Relaxed structures from a DFT study of Ni(CH3CH(CH3)NC(CH2)NCH(CH3)CH3)(iPr-amd) adsorbed on Ni/Si-terminated NiSi(111)

They can include metastable forms and reference structures, such as a clean host or a free molecule. Learned potentials proposed many of the starting structures, and made any amorphous part.

A slab (C16H33N4Ni57Si64), relaxed in rev-vdW-DF2 with the first 68 atoms held:
174
Lattice="12.7812 0 0 -2.3901 12.0786 0 0 0 27.5" pbc="T T F"
Si 12.391 1.375 6
Si 5.402 4.395 6
Si 11.195 7.415 6
Si 4.207 10.434 6
Ni 7.761 0.351 6.214
Ni 0.773 3.371 6.214
Ni 6.566 6.391 6.214
Ni -0.422 9.41 6.214
Si 2.795 2.331 6.349
Si 8.588 5.351 6.349
Si 1.6 8.37 6.349
Si 7.393 11.39 6.349
Si 8.068 2.721 6.425
Si 1.08 5.741 6.425
Si 6.873 8.76 6.425
Si -0.115 11.78 6.425
Ni 10.09 1.681 6.56
Ni 3.102 4.701 6.56
Ni 8.895 7.721 6.56
Ni 1.907 10.74 6.56
Si 5.46 0.657 6.774
Si 11.253 3.677 6.774
Si 4.265 6.697 6.774
Si 10.058 9.716 6.774
Ni 4.741 2.824 7.511
Ni 10.534 5.844 7.511
Ni 3.546 8.863 7.511
Ni 9.339 11.883 7.511
Ni 1.213 1.257 7.78
Ni 7.007 4.277 7.78
Ni 0.018 7.296 7.78
Ni 5.811 10.316 7.78
Si 7.483 0.404 8.517
Si 0.494 3.424 8.517
Si 6.288 6.443 8.517
Si -0.701 9.463 8.517
Ni 8.646 2.4 8.731
Ni 1.658 5.42 8.731
Ni 7.451 8.439 8.731
Ni 0.463 11.459 8.731
Si 10.668 1.36 8.866
Si 3.16 1.75 8.942
Si 3.68 4.379 8.866
Si 8.953 4.77 8.942
Si 9.473 7.399 8.866
Si 1.965 7.789 8.942
Si 2.485 10.419 8.866
Si 7.758 10.809 8.942
Ni 5.182 0.71 9.077
Ni 10.975 3.73 9.077
Ni 3.987 6.749 9.077
Ni 9.78 9.769 9.077
Si 6.345 2.706 9.291
Si -0.643 5.725 9.291
Si 5.15 8.745 9.291
Si -1.838 11.765 9.291
Ni -0.167 1.853 10.028
Ni 5.627 4.873 10.028
Ni -1.362 7.892 10.028
Ni 4.432 10.912 10.028
Ni 9.087 0.286 10.296
Ni 2.099 3.305 10.296
Ni 7.892 6.325 10.296
Ni 0.903 9.345 10.296
Si 8.368 2.453 11.033
Si 1.38 5.472 11.033
Si 7.173 8.492 11.033
Si 0.185 11.512 11.033
Ni 3.752 1.424 11.218
Ni 2.547 7.455 11.181
Ni 9.537 4.449 11.319
Ni 8.316 10.507 11.255
Si 5.775 0.382 11.4
Si 11.037 0.784 11.434
Si 11.569 3.417 11.434
Si 4.531 6.377 11.404
Si 10.318 9.414 11.407
Si 4.048 3.764 11.504
Si 9.849 6.793 11.52
Si 2.85 9.816 11.454
Ni 6.079 2.734 11.583
Ni -0.909 5.753 11.593
Ni 4.862 8.762 11.57
Ni -2.115 11.793 11.573
Si 7.234 4.735 11.737
Si 0.262 7.746 11.744
Si 1.461 1.73 11.771
Si 6.017 10.788 11.768
Ni 6.463 6.925 12.516
Ni -0.511 9.911 12.493
Ni 7.638 0.947 12.714
Ni 0.674 3.957 12.707
Ni 9.93 2.284 12.838
Ni 2.945 5.314 12.835
Ni 8.745 8.367 12.849
Ni 1.719 11.331 12.786
Si 2.223 7.387 13.54
Ni 11.51 0.367 13.628
Si 3.519 1.356 13.61
Si 7.935 10.4 13.623
Si 9.166 4.328 13.744
Ni 3.277 9.483 13.688
Ni 4.573 3.462 13.761
Ni 10.345 6.454 13.809
Si 11.937 2.66 13.902
Ni 6.819 4.675 13.888
Ni -0.165 7.601 13.892
Si 5.189 8.346 13.947
Ni 5.603 10.62 13.933
Si -1.719 11.335 13.93
Si 3.633 11.812 13.891
Ni 1.132 1.528 13.954
Si 4.868 5.859 14.006
Si 10.703 8.848 14.03
Si 8.106 6.543 14.089
Si 6.545 2.409 14.209
Si 1.05 9.55 14.219
Si 9.306 0.531 14.278
Si 2.355 3.499 14.258
Si -0.556 5.287 14.469
Ni 10.664 3.684 15.382
H 0.501 7.347 15.821
N 9.045 0.938 15.967
C 6.898 2.082 16.206
N 0.204 5.364 16.17
H 2.783 6.141 16.22
C 8.349 2.147 16.318
H 7.586 10.226 16.342
H 6.471 1.093 16.395
H 1.183 1.427 16.436
H 6.618 4.74 16.467
H 8.832 11.485 16.485
N 9.056 3.216 16.616
H 7.79 6.049 16.608
H 6.329 2.868 16.71
N 12.075 3.33 16.743
C 0.708 6.664 16.674
H 2.525 7.828 16.717
H 5.124 10.809 16.732
H 11.38 1.43 16.789
C 2.218 6.786 16.91
C 0.186 4.261 16.979
C 7.932 11.071 16.959
C 9.214 0.03 17.149
C 7.37 5.177 17.134
H 10.079 5.644 17.271
H 0.428 0.154 17.411
C 0.635 1.235 17.373
C 12.084 2.002 17.407
H -1.188 7.326 17.495
H 2.209 4.015 17.631
C 8.488 4.219 17.573
C 5.541 11.381 17.578
C -0.141 7.227 17.815
H 2.52 6.543 17.939
H 8.207 10.665 17.945
H 9.513 0.697 17.974
H 6.857 5.552 18.036
H 4.771 12.064 17.96
C 1.212 4.163 18.079
C 9.63 5.084 18.108
H 0.231 8.231 18.076
H 1.302 1.47 18.214
H 8.085 3.605 18.401
H 5.782 10.671 18.385
H 10.421 4.5 18.59
H 1.246 5.086 18.666
H -0.115 6.609 18.726
C 11.501 2.038 18.826
H 10.475 2.428 18.824
H 1.01 3.339 18.76
H 9.237 5.813 18.833
H 11.479 1.014 19.232
H 12.1 2.652 19.514

A slab (C16H33N4Ni57Si64), relaxed in rev-vdW-DF2 with the first 68 atoms held:
174
Lattice="12.7812 0 0 -2.3901 12.0786 0 0 0 27.5" pbc="T T F"
Si 12.391 1.375 6
Si 5.402 4.395 6
Si 11.195 7.415 6
Si 4.207 10.434 6
Ni 7.761 0.351 6.214
Ni 0.773 3.371 6.214
Ni 6.566 6.391 6.214
Ni -0.422 9.41 6.214
Si 2.795 2.331 6.349
Si 8.588 5.351 6.349
Si 1.6 8.37 6.349
Si 7.393 11.39 6.349
Si 8.068 2.721 6.425
Si 1.08 5.741 6.425
Si 6.873 8.76 6.425
Si -0.115 11.78 6.425
Ni 10.09 1.681 6.56
Ni 3.102 4.701 6.56
Ni 8.895 7.721 6.56
Ni 1.907 10.74 6.56
Si 5.46 0.657 6.774
Si 11.253 3.677 6.774
Si 4.265 6.697 6.774
Si 10.058 9.716 6.774
Ni 4.741 2.824 7.511
Ni 10.534 5.844 7.511
Ni 3.546 8.863 7.511
Ni 9.339 11.883 7.511
Ni 1.213 1.257 7.78
Ni 7.007 4.277 7.78
Ni 0.018 7.296 7.78
Ni 5.811 10.316 7.78
Si 7.483 0.404 8.517
Si 0.494 3.424 8.517
Si 6.288 6.443 8.517
Si -0.701 9.463 8.517
Ni 8.646 2.4 8.731
Ni 1.658 5.42 8.731
Ni 7.451 8.439 8.731
Ni 0.463 11.459 8.731
Si 10.668 1.36 8.866
Si 3.16 1.75 8.942
Si 3.68 4.379 8.866
Si 8.953 4.77 8.942
Si 9.473 7.399 8.866
Si 1.965 7.789 8.942
Si 2.485 10.419 8.866
Si 7.758 10.809 8.942
Ni 5.182 0.71 9.077
Ni 10.975 3.73 9.077
Ni 3.987 6.749 9.077
Ni 9.78 9.769 9.077
Si 6.345 2.706 9.291
Si -0.643 5.725 9.291
Si 5.15 8.745 9.291
Si -1.838 11.765 9.291
Ni -0.167 1.853 10.028
Ni 5.627 4.873 10.028
Ni -1.362 7.892 10.028
Ni 4.432 10.912 10.028
Ni 9.087 0.286 10.296
Ni 2.099 3.305 10.296
Ni 7.892 6.325 10.296
Ni 0.903 9.345 10.296
Si 8.368 2.453 11.033
Si 1.38 5.472 11.033
Si 7.173 8.492 11.033
Si 0.185 11.512 11.033
Ni 3.723 1.444 11.245
Ni 9.533 4.448 11.241
Ni 8.329 10.476 11.226
Ni 2.505 7.478 11.265
Si 5.754 0.389 11.411
Si 11.542 3.369 11.428
Si 4.53 6.416 11.42
Si 9.834 6.815 11.432
Si 10.363 9.436 11.394
Si 11.021 0.764 11.488
Si 4.009 3.824 11.502
Si 2.837 9.866 11.451
Ni 6.041 2.76 11.579
Ni -0.922 5.739 11.562
Ni 4.851 8.79 11.57
Ni -2.128 11.789 11.574
Si 1.439 1.703 11.764
Si 7.243 4.743 11.786
Si 0.206 7.769 11.836
Si 6.042 10.789 11.794
Ni 7.694 0.898 12.542
Ni 6.501 6.924 12.525
Ni 0.716 3.878 12.564
Ni -0.488 9.973 12.616
Ni 8.739 8.351 12.825
Ni 1.771 11.444 12.832
Ni 9.938 2.317 12.854
Ni 2.889 5.396 12.945
Si 3.387 1.422 13.615
Si 9.186 4.349 13.634
Ni 10.32 6.436 13.613
Si 2.308 7.565 13.613
Si 8.019 10.423 13.622
Ni 11.51 0.457 13.72
Ni 4.499 3.508 13.707
Ni 3.364 9.589 13.673
Si 6.43 2.355 13.944
Si -0.454 5.372 13.891
Si 5.269 8.398 13.911
Si 10.65 8.886 13.928
Si -1.707 11.46 13.948
Ni 1.053 1.664 13.952
Si 11.873 2.844 14.022
Ni 6.843 4.625 13.978
Si 4.923 5.871 13.976
Ni 5.664 10.685 13.99
Si 3.721 11.933 14.032
Ni -0.172 7.76 14.102
Si 8.11 6.529 14.218
Si 9.288 0.519 14.255
Si 1.151 9.722 14.257
Si 2.294 3.662 14.4
Ni 1.373 6.241 15.175
H 1.467 1.791 16.022
H 11.319 6.028 15.953
N -0.084 7.555 16.105
C 0.912 9.873 16.129
N 2.326 3.638 16.221
H 0.247 10.746 16.258
H 3.96 1.476 16.511
H 10.144 8.291 16.514
N 2.721 5.883 16.576
H 5.376 6.327 16.552
H 3.115 7.888 16.568
H 1.866 10.151 16.61
C -1.14 6.704 16.765
C 1.975 2.334 16.852
C 2.929 4.647 16.945
C 0.266 8.704 16.851
H 5.325 8.029 17.039
H 9.524 6.758 17.162
C 3.394 7.048 17.225
C 10.377 7.457 17.197
H 2.783 0.395 17.289
C 3.146 1.43 17.252
C 4.938 7.027 17.279
H 0.011 2.963 17.513
H 0.277 5.257 17.555
H 4.674 3.658 17.681
H -1.482 11.01 17.797
C 0.909 2.488 17.932
C -0.622 5.796 17.88
C 3.841 4.258 18.078
H 11.383 5.05 18.119
N -0.045 8.745 18.1
H 3.562 1.659 18.242
H 10.468 7.864 18.21
H 0.625 1.496 18.311
H 5.32 6.763 18.276
H 0.915 10.603 18.534
H 4.25 5.125 18.591
C 2.811 7.344 18.611
H 1.716 7.369 18.593
H 1.249 3.093 18.787
H 3.309 3.647 18.817
H -0.39 6.369 18.786
C -1.224 10.733 18.831
H 3.17 8.332 18.941
C 0.096 9.95 18.898
H 10.737 10.115 19.225
H 3.138 6.608 19.36
H -1.16 11.65 19.437
C 0.403 9.566 20.348
H 1.354 9.023 20.424
H -0.394 8.917 20.741
H 0.467 10.464 20.98

A slab (C16H33N4Ni57Si64), relaxed in rev-vdW-DF2 with the first 68 atoms held:
174
Lattice="12.7812 0 0 -2.3901 12.0786 0 0 0 27.5" pbc="T T F"
Si 12.391 1.375 6
Si 5.402 4.395 6
Si 11.195 7.415 6
Si 4.207 10.434 6
Ni 7.761 0.351 6.214
Ni 0.773 3.371 6.214
Ni 6.566 6.391 6.214
Ni -0.422 9.41 6.214
Si 2.795 2.331 6.349
Si 8.588 5.351 6.349
Si 1.6 8.37 6.349
Si 7.393 11.39 6.349
Si 8.068 2.721 6.425
Si 1.08 5.741 6.425
Si 6.873 8.76 6.425
Si -0.115 11.78 6.425
Ni 10.09 1.681 6.56
Ni 3.102 4.701 6.56
Ni 8.895 7.721 6.56
Ni 1.907 10.74 6.56
Si 5.46 0.657 6.774
Si 11.253 3.677 6.774
Si 4.265 6.697 6.774
Si 10.058 9.716 6.774
Ni 4.741 2.824 7.511
Ni 10.534 5.844 7.511
Ni 3.546 8.863 7.511
Ni 9.339 11.883 7.511
Ni 1.213 1.257 7.78
Ni 7.007 4.277 7.78
Ni 0.018 7.296 7.78
Ni 5.811 10.316 7.78
Si 7.483 0.404 8.517
Si 0.494 3.424 8.517
Si 6.288 6.443 8.517
Si -0.701 9.463 8.517
Ni 8.646 2.4 8.731
Ni 1.658 5.42 8.731
Ni 7.451 8.439 8.731
Ni 0.463 11.459 8.731
Si 10.668 1.36 8.866
Si 3.16 1.75 8.942
Si 3.68 4.379 8.866
Si 8.953 4.77 8.942
Si 9.473 7.399 8.866
Si 1.965 7.789 8.942
Si 2.485 10.419 8.866
Si 7.758 10.809 8.942
Ni 5.182 0.71 9.077
Ni 10.975 3.73 9.077
Ni 3.987 6.749 9.077
Ni 9.78 9.769 9.077
Si 6.345 2.706 9.291
Si -0.643 5.725 9.291
Si 5.15 8.745 9.291
Si -1.838 11.765 9.291
Ni -0.167 1.853 10.028
Ni 5.627 4.873 10.028
Ni -1.362 7.892 10.028
Ni 4.432 10.912 10.028
Ni 9.087 0.286 10.296
Ni 2.099 3.305 10.296
Ni 7.892 6.325 10.296
Ni 0.903 9.345 10.296
Si 8.368 2.453 11.033
Si 1.38 5.472 11.033
Si 7.173 8.492 11.033
Si 0.185 11.512 11.033
Ni 3.745 1.427 11.237
Ni 2.547 7.454 11.221
Ni 8.324 10.492 11.233
Ni 9.525 4.457 11.261
Si 5.765 0.372 11.433
Si 11.038 0.77 11.432
Si 11.533 3.382 11.44
Si 4.576 6.397 11.433
Si 10.339 9.424 11.42
Si 4.054 3.766 11.507
Si 9.836 6.82 11.455
Si 2.841 9.828 11.47
Ni 6.082 2.723 11.561
Ni -0.92 5.755 11.587
Ni 4.864 8.77 11.573
Ni -2.124 11.803 11.575
Si 6.031 10.779 11.745
Si 1.456 1.724 11.79
Si 7.212 4.749 11.753
Si 0.257 7.764 11.77
Ni -0.5 9.946 12.53
Ni 0.682 3.904 12.59
Ni 6.505 6.963 12.644
Ni 7.644 0.954 12.7
Ni 9.899 2.288 12.79
Ni 2.956 5.312 12.847
Ni 8.757 8.368 12.85
Ni 1.722 11.358 12.825
Si 3.44 1.345 13.629
Si 9.137 4.381 13.599
Ni 10.34 6.474 13.644
Si 2.218 7.392 13.608
Si 8.008 10.407 13.613
Ni 11.513 0.457 13.655
Ni 3.283 9.504 13.701
Ni 4.63 3.397 13.752
Ni 6.848 4.728 13.922
Ni -0.137 7.655 13.946
Si 5.179 8.366 13.931
Ni 5.602 10.623 13.888
Si -1.706 11.425 13.935
Ni 1.049 1.637 13.975
Si -0.486 5.378 13.961
Si 4.865 5.835 13.997
Si 10.707 8.882 14.011
Si 3.642 11.861 13.96
Si 11.805 2.821 14.062
Si 9.316 0.461 14.189
Si 2.355 3.513 14.248
Si 6.74 2.44 14.266
Si 8.178 6.628 14.333
Si 1.075 9.579 14.262
Ni 10.587 4.416 15.354
N 7.509 2.563 15.91
C 8.976 0.625 16.111
N 8.284 6.959 16.098
H 6.237 6.95 16.178
H 7.069 9.405 16.206
H 8.072 0.043 16.33
C 8.809 2.076 16.254
H 0.158 7.042 16.3
H 4.721 3.121 16.396
H 5.696 4.598 16.488
H 9.857 0.194 16.594
H -0.187 2.136 16.563
N 9.759 2.901 16.644
N 10.366 6.001 16.659
H 11.704 0.632 16.812
C 9.487 6.952 16.809
C 7.039 7.311 16.849
C 5.484 3.647 16.992
C 6.767 8.807 17.078
H 9.487 9.059 17.109
H 5.728 0.874 17.19
C 6.735 2.805 17.176
H -0.773 4.924 17.224
H 5.683 8.957 17.215
C 11.953 1.599 17.275
C -0.073 6.893 17.365
C 11.566 5.886 17.545
C 10.736 2.434 17.687
C 9.714 8.158 17.697
H 7.431 3.358 17.834
H 0.828 6.48 17.845
H -0.259 7.881 17.806
C 6.346 1.488 17.867
H 5.052 3.858 17.983
H 7.21 5.47 18.001
H 10.746 8.227 18.035
H 7.272 9.197 17.973
H 11.156 3.376 18.06
H 7.219 0.897 18.174
H -0.225 1.398 18.175
C 6.91 6.515 18.151
H 5.864 6.533 18.493
H 9.063 8.16 18.581
H 9.642 0.797 18.685
H 5.753 1.703 18.77
C 10.011 1.812 18.888
C 11.165 5.714 19.018
H 7.524 6.936 18.96
H 10.297 5.046 19.114
H 9.157 2.435 19.194
H 10.915 6.671 19.496
H -0.775 5.275 19.578
H 10.708 1.748 19.737

A slab (C16H33N4Ni57Si64), relaxed in rev-vdW-DF2 with the first 68 atoms held:
174
Lattice="12.7812 0 0 -2.3901 12.0786 0 0 0 27.5" pbc="T T F"
Si 12.391 1.375 6
Si 5.402 4.395 6
Si 11.195 7.415 6
Si 4.207 10.434 6
Ni 7.761 0.351 6.214
Ni 0.773 3.371 6.214
Ni 6.566 6.391 6.214
Ni -0.422 9.41 6.214
Si 2.795 2.331 6.349
Si 8.588 5.351 6.349
Si 1.6 8.37 6.349
Si 7.393 11.39 6.349
Si 8.068 2.721 6.425
Si 1.08 5.741 6.425
Si 6.873 8.76 6.425
Si -0.115 11.78 6.425
Ni 10.09 1.681 6.56
Ni 3.102 4.701 6.56
Ni 8.895 7.721 6.56
Ni 1.907 10.74 6.56
Si 5.46 0.657 6.774
Si 11.253 3.677 6.774
Si 4.265 6.697 6.774
Si 10.058 9.716 6.774
Ni 4.741 2.824 7.511
Ni 10.534 5.844 7.511
Ni 3.546 8.863 7.511
Ni 9.339 11.883 7.511
Ni 1.213 1.257 7.78
Ni 7.007 4.277 7.78
Ni 0.018 7.296 7.78
Ni 5.811 10.316 7.78
Si 7.483 0.404 8.517
Si 0.494 3.424 8.517
Si 6.288 6.443 8.517
Si -0.701 9.463 8.517
Ni 8.646 2.4 8.731
Ni 1.658 5.42 8.731
Ni 7.451 8.439 8.731
Ni 0.463 11.459 8.731
Si 10.668 1.36 8.866
Si 3.16 1.75 8.942
Si 3.68 4.379 8.866
Si 8.953 4.77 8.942
Si 9.473 7.399 8.866
Si 1.965 7.789 8.942
Si 2.485 10.419 8.866
Si 7.758 10.809 8.942
Ni 5.182 0.71 9.077
Ni 10.975 3.73 9.077
Ni 3.987 6.749 9.077
Ni 9.78 9.769 9.077
Si 6.345 2.706 9.291
Si -0.643 5.725 9.291
Si 5.15 8.745 9.291
Si -1.838 11.765 9.291
Ni -0.167 1.853 10.028
Ni 5.627 4.873 10.028
Ni -1.362 7.892 10.028
Ni 4.432 10.912 10.028
Ni 9.087 0.286 10.296
Ni 2.099 3.305 10.296
Ni 7.892 6.325 10.296
Ni 0.903 9.345 10.296
Si 8.368 2.453 11.033
Si 1.38 5.472 11.033
Si 7.173 8.492 11.033
Si 0.185 11.512 11.033
Ni 3.728 1.437 11.249
Ni 2.534 7.455 11.225
Ni 9.518 4.472 11.273
Ni 8.319 10.498 11.265
Si 5.731 0.353 11.404
Si 11.537 3.403 11.409
Si 4.535 6.393 11.422
Si 10.334 9.427 11.418
Si 11.025 0.783 11.466
Si 4.038 3.792 11.465
Si 9.829 6.839 11.493
Ni 4.84 8.757 11.523
Si 2.833 9.816 11.486
Ni 6.08 2.721 11.593
Ni -0.938 5.777 11.581
Ni -2.136 11.803 11.582
Si 7.236 4.724 11.717
Si 6.031 10.752 11.744
Si 1.432 1.731 11.791
Si 0.256 7.764 11.794
Ni -0.495 9.941 12.535
Ni 7.675 0.859 12.552
Ni 0.705 3.92 12.562
Ni 6.449 6.891 12.631
Ni 9.925 2.324 12.824
Ni 1.721 11.343 12.845
Ni 2.995 5.332 12.905
Ni 8.724 8.376 12.869
Si 3.367 1.302 13.636
Si 2.236 7.372 13.641
Ni 11.47 0.435 13.706
Ni 4.528 3.379 13.655
Si 9.281 4.48 13.686
Ni 3.346 9.474 13.718
Si 7.956 10.419 13.657
Ni 10.259 6.545 13.773
Si 5.405 8.542 13.799
Si 11.882 2.81 13.944
Ni 6.911 4.535 13.878
Si -0.591 5.369 13.941
Ni 5.625 10.749 13.915
Si -1.752 11.394 13.945
Si 3.651 11.879 13.926
Ni 1.034 1.594 13.986
Si 6.457 2.279 14.048
Ni -0.149 7.636 13.978
Si 10.706 8.891 13.993
Si 4.961 5.691 14.081
Si 2.328 3.5 14.243
Si 9.269 0.568 14.281
Si 7.978 6.636 14.324
Si 1.108 9.528 14.252
Ni 8.471 2.849 15.001
N 8.861 1.042 16.004
C 5.079 6.121 15.962
N 7.45 6.96 15.991
H 6.924 0.334 16.09
H 4.577 7.093 16.124
H 8.445 8.76 16.095
H 4.46 5.351 16.448
H 10.185 6.964 16.43
N 9.896 2.942 16.545
H -0.114 3.245 16.601
H 10.613 4.851 16.649
C 6.441 6.198 16.642
H 6.064 10.524 16.654
C 7.737 0.477 16.824
C 9.906 1.673 16.756
C 8.259 7.925 16.802
C 10.691 3.948 17.273
C 9.611 7.393 17.265
H 8.328 11.859 17.318
H 11.875 1.125 17.41
H 7.039 2.458 17.39
C 5.646 11.192 17.422
C -0.599 3.67 17.492
C 10.832 0.837 17.588
H -0.104 4.63 17.706
H 10.211 8.217 17.686
N 6.69 5.75 17.821
H 6.449 8.704 17.757
H 4.709 10.739 17.783
C 7.25 1.483 17.858
H 9.461 6.632 18.038
C 7.499 8.499 17.997
H 5.051 4.419 18.08
H 6.324 1.109 18.319
H -0.413 3.005 18.348
H 7.981 9.443 18.293
H 6.342 11.246 18.27
H 8.936 4.526 18.438
H 4.172 6.77 18.406
C 9.975 4.209 18.603
H 10.624 0.952 18.665
H 7.986 1.635 18.663
C 5.646 5.157 18.658
H 7.527 7.809 18.849
H 9.98 3.299 19.225
H 10.501 4.998 19.16
C 4.697 6.232 19.207
H 7.002 3.65 19.461
C 6.311 4.42 19.821
H 5.266 6.965 19.798
H 3.941 5.774 19.863
H 6.885 5.13 20.437
H 5.554 3.938 20.458

A slab (C16H33N4Ni57Si64), relaxed in rev-vdW-DF2 with the first 68 atoms held:
174
Lattice="12.7812 0 0 -2.3901 12.0786 0 0 0 27.5" pbc="T T F"
Si 12.391 1.375 6
Si 5.402 4.395 6
Si 11.195 7.415 6
Si 4.207 10.434 6
Ni 7.761 0.351 6.214
Ni 0.773 3.371 6.214
Ni 6.566 6.391 6.214
Ni -0.422 9.41 6.214
Si 2.795 2.331 6.349
Si 8.588 5.351 6.349
Si 1.6 8.37 6.349
Si 7.393 11.39 6.349
Si 8.068 2.721 6.425
Si 1.08 5.741 6.425
Si 6.873 8.76 6.425
Si -0.115 11.78 6.425
Ni 10.09 1.681 6.56
Ni 3.102 4.701 6.56
Ni 8.895 7.721 6.56
Ni 1.907 10.74 6.56
Si 5.46 0.657 6.774
Si 11.253 3.677 6.774
Si 4.265 6.697 6.774
Si 10.058 9.716 6.774
Ni 4.741 2.824 7.511
Ni 10.534 5.844 7.511
Ni 3.546 8.863 7.511
Ni 9.339 11.883 7.511
Ni 1.213 1.257 7.78
Ni 7.007 4.277 7.78
Ni 0.018 7.296 7.78
Ni 5.811 10.316 7.78
Si 7.483 0.404 8.517
Si 0.494 3.424 8.517
Si 6.288 6.443 8.517
Si -0.701 9.463 8.517
Ni 8.646 2.4 8.731
Ni 1.658 5.42 8.731
Ni 7.451 8.439 8.731
Ni 0.463 11.459 8.731
Si 10.668 1.36 8.866
Si 3.16 1.75 8.942
Si 3.68 4.379 8.866
Si 8.953 4.77 8.942
Si 9.473 7.399 8.866
Si 1.965 7.789 8.942
Si 2.485 10.419 8.866
Si 7.758 10.809 8.942
Ni 5.182 0.71 9.077
Ni 10.975 3.73 9.077
Ni 3.987 6.749 9.077
Ni 9.78 9.769 9.077
Si 6.345 2.706 9.291
Si -0.643 5.725 9.291
Si 5.15 8.745 9.291
Si -1.838 11.765 9.291
Ni -0.167 1.853 10.028
Ni 5.627 4.873 10.028
Ni -1.362 7.892 10.028
Ni 4.432 10.912 10.028
Ni 9.087 0.286 10.296
Ni 2.099 3.305 10.296
Ni 7.892 6.325 10.296
Ni 0.903 9.345 10.296
Si 8.368 2.453 11.033
Si 1.38 5.472 11.033
Si 7.173 8.492 11.033
Si 0.185 11.512 11.033
Ni 9.543 4.457 11.239
Ni 8.336 10.478 11.193
Ni 3.716 1.448 11.262
Ni 2.539 7.468 11.294
Si 5.717 0.352 11.411
Si 11.565 3.386 11.435
Si 4.039 3.81 11.434
Si 4.565 6.436 11.412
Si 10.329 9.408 11.414
Si 11.015 0.774 11.477
Si 9.834 6.816 11.473
Si 2.847 9.812 11.509
Ni 6.058 2.734 11.571
Ni -0.927 5.756 11.58
Ni 4.89 8.779 11.623
Ni -2.138 11.793 11.561
Si 7.26 4.726 11.725
Si 6.057 10.779 11.745
Si 1.419 1.723 11.773
Si 0.243 7.759 11.779
Ni 7.67 0.868 12.495
Ni -0.515 9.943 12.526
Ni 0.707 3.915 12.648
Ni 6.474 6.951 12.68
Ni 9.932 2.329 12.836
Ni 2.926 5.299 12.849
Ni 8.721 8.361 12.844
Ni 1.735 11.38 12.848
Si 3.329 1.349 13.622
Ni 4.501 3.378 13.629
Si 9.221 4.395 13.626
Si 7.998 10.435 13.566
Ni 11.469 0.455 13.704
Ni 10.312 6.491 13.698
Si 2.18 7.39 13.698
Si 4.946 5.667 13.836
Ni 3.316 9.507 13.767
Si 6.42 2.252 13.92
Ni 6.881 4.505 13.875
Si -0.5 5.42 13.938
Ni 5.606 10.694 13.881
Si -1.788 11.38 13.914
Ni 1.019 1.6 13.952
Si 11.854 2.832 14.008
Ni -0.169 7.685 13.957
Si 10.656 8.877 14.002
Si 3.675 11.877 14.032
Si 9.24 0.522 14.222
Si 5.196 8.319 14.235
Si 1.075 9.603 14.227
Si 8.108 6.554 14.283
Si 2.332 3.593 14.378
Ni 3.646 6.639 15.306
N 5.983 8.331 15.833
H 5.854 10.37 15.99
H 3.432 1.089 16.14
H 1.05 1.062 16.205
N 2.113 3.824 16.174
C 7.801 6.805 16.23
H 7.315 4.089 16.302
C 6.345 7.07 16.338
H 8.304 9.827 16.265
H -0.362 7.331 16.441
H 4.784 4.271 16.48
N 2.154 6.171 16.549
N 5.351 6.23 16.516
H 8.401 7.688 16.475
H 2.104 8.219 16.609
H 8.199 5.932 16.748
C 6.165 9.541 16.663
H 4.4 2.43 16.784
C 1.648 4.994 16.802
C 3.509 1.819 16.961
C 1.032 1.69 17.114
H 0.058 2.195 17.131
C 2.227 2.646 17.121
C 5.431 4.883 17.129
C 7.592 9.867 17.106
C 1.686 7.42 17.245
C 6.767 4.149 17.256
H -0.433 5.027 17.267
C 0.178 7.709 17.322
H 0.042 8.802 17.326
H 4.164 9.458 17.487
H 7.61 10.896 17.5
H 6.55 3.112 17.558
C 0.515 4.827 17.795
C 5.199 9.544 17.845
H 3.659 1.241 17.887
H 7.945 9.197 17.906
H 1.097 1.008 17.979
H 7.414 4.588 18.031
H 2.305 3.111 18.116
H 0.447 3.816 18.197
H -0.297 7.31 18.228
H 5.296 10.482 18.414
C 4.779 4.956 18.516
H 3.753 5.333 18.457
H 3.435 7.478 18.547
H 5.405 8.706 18.531
H 0.592 5.521 18.634
C 2.346 7.573 18.618
H 4.761 3.953 18.97
H 2.112 8.573 19.014
H 5.359 5.62 19.177
H 1.978 6.832 19.344
